Relaxed structures: Pmmn Cu3Al(100) on Im-3m Ta(110)

2 cells of Cu3Al(100) on 6 of Ta(110), with [001] along [1-10]; the film is strained by +3.6% and −3.0% in the plane and −0.2% along its normal. The learned potential PET-MAD placed the film on the substrate, for up to three pairs of terminations. DFT then relaxed up to 6 Å on each side of the interface, with the rest of the substrate held and the rest of the film rigid, and the same atoms of each slab alone.

The interface (12 Al, 36 Cu and 30 Ta atoms), relaxed in r2SCAN+rVV10:
78
Lattice="-3.8036 2.6896 0 -5.7054 -8.0687 0 0 0 35.84" pbc="T T F"
Ta -6.656 -5.382 6.948
Ta -7.607 -2.692 6.948
Ta -4.754 -2.692 6.948
Ta -5.705 -0.003 6.948
Ta -2.852 -0.003 6.948
Ta -3.803 2.687 6.948
Ta -8.558 -4.035 9.153
Ta -5.705 -4.035 9.153
Ta -6.656 -1.346 9.153
Ta -3.803 -1.346 9.153
Ta -4.754 1.344 9.153
Ta -1.901 1.344 9.153
Ta -6.656 -5.379 11.518
Ta -3.804 -5.379 11.518
Ta -4.755 -2.69 11.518
Ta -1.902 -2.69 11.518
Ta -2.853 0 11.518
Ta 0 0 11.518
Ta -8.551 -4.04 13.794
Ta -5.698 -4.037 13.791
Ta -6.652 -1.342 13.794
Ta -3.804 -1.345 13.793
Ta -4.756 1.34 13.794
Ta -1.896 1.339 13.79
Ta -6.61 -5.412 16.069
Ta -7.575 -2.702 16.103
Ta -4.759 -2.685 16.114
Ta -1.931 -2.67 16.096
Ta -2.859 0.003 16.114
Ta -3.782 2.664 16.104
Cu -6.572 -6.965 18.368
Cu -5.131 -4.921 18.366
Al -7.83 -4.544 18.406
Cu -3.414 -3.151 18.412
Cu -6.181 -2.684 18.433
Cu -1.963 -1.105 18.41
Cu -3.324 1.349 18.433
Al -4.518 -0.834 18.453
Cu -6.459 -5.514 20.468
Cu -9.08 -5.188 20.49
Al -4.97 -3.523 20.517
Cu -7.64 -3.149 20.49
Cu -6.105 -1.203 20.548
Al -2.132 0.486 20.518
Cu -4.699 0.785 20.547
Cu -3.448 -1.591 20.562
Cu -6.398 -7.067 22.592
Cu -4.975 -5.053 22.591
Al -7.603 -4.705 22.578
Cu -3.528 -3.064 22.614
Cu -6.173 -2.701 22.61
Cu -2.087 -1.025 22.613
Al -4.709 -0.699 22.619
Cu -3.309 1.349 22.61
Cu -6.39 -5.564 24.686
Cu -9.012 -5.219 24.69
Al -4.961 -3.547 24.687
Cu -7.587 -3.204 24.687
Cu -3.537 -1.53 24.686
Cu -6.159 -1.184 24.69
Al -2.109 0.488 24.687
Cu -4.735 0.83 24.687
Cu -6.148 -2.708 26.744
Cu -3.296 1.326 26.744
Cu -6.398 -7.075 26.754
Cu -4.964 -5.05 26.753
Al -7.586 -4.715 26.759
Cu -3.545 -3.041 26.754
Cu -2.111 -1.016 26.753
Al -4.734 -0.681 26.759
Cu -6.405 -5.55 28.816
Cu -9.02 -5.214 28.811
Cu -7.592 -3.195 28.811
Cu -3.552 -1.515 28.816
Cu -6.167 -1.18 28.811
Cu -4.739 0.839 28.811
Al -4.982 -3.529 28.914
Al -2.129 0.505 28.914

The strained slab of Pmmn Cu3Al(100) alone (12 Al and 36 Cu atoms), relaxed in r2SCAN+rVV10:
48
Lattice="-3.8036 2.6896 0 -5.7054 -8.0687 0 0 0 24" pbc="T T F"
Al -7.543 -4.748 6.744
Al -4.69 -0.714 6.745
Cu -6.369 -7.096 6.839
Cu -4.938 -5.072 6.838
Cu -3.516 -3.062 6.839
Cu -6.128 -2.723 6.829
Cu -2.085 -1.038 6.839
Cu -3.275 1.311 6.829
Cu -6.397 -5.558 8.911
Cu -9.004 -5.218 8.887
Al -4.96 -3.549 8.89
Cu -7.586 -3.214 8.887
Cu -3.544 -1.524 8.912
Cu -6.151 -1.184 8.888
Al -2.107 0.486 8.89
Cu -4.733 0.821 8.888
Cu -6.388 -7.082 10.962
Cu -4.958 -5.058 10.962
Al -7.581 -4.721 10.956
Cu -3.536 -3.048 10.963
Cu -6.168 -2.695 10.955
Cu -2.105 -1.024 10.962
Al -4.728 -0.687 10.957
Cu -3.315 1.34 10.955
Cu -6.38 -5.573 13.033
Cu -9.002 -5.227 13.037
Al -4.952 -3.555 13.035
Cu -7.578 -3.213 13.035
Cu -3.527 -1.538 13.033
Cu -6.149 -1.193 13.037
Al -2.099 0.479 13.035
Cu -4.725 0.822 13.035
Cu -6.388 -7.084 15.101
Cu -4.954 -5.059 15.101
Al -7.577 -4.724 15.106
Cu -3.535 -3.05 15.101
Cu -6.139 -2.717 15.092
Cu -2.101 -1.024 15.101
Al -4.724 -0.689 15.106
Cu -3.286 1.318 15.092
Cu -6.395 -5.558 17.163
Cu -9.01 -5.223 17.158
Cu -7.582 -3.204 17.158
Cu -3.542 -1.524 17.163
Cu -6.157 -1.188 17.158
Cu -4.729 0.83 17.158
Al -4.972 -3.538 17.261
Al -2.119 0.496 17.261
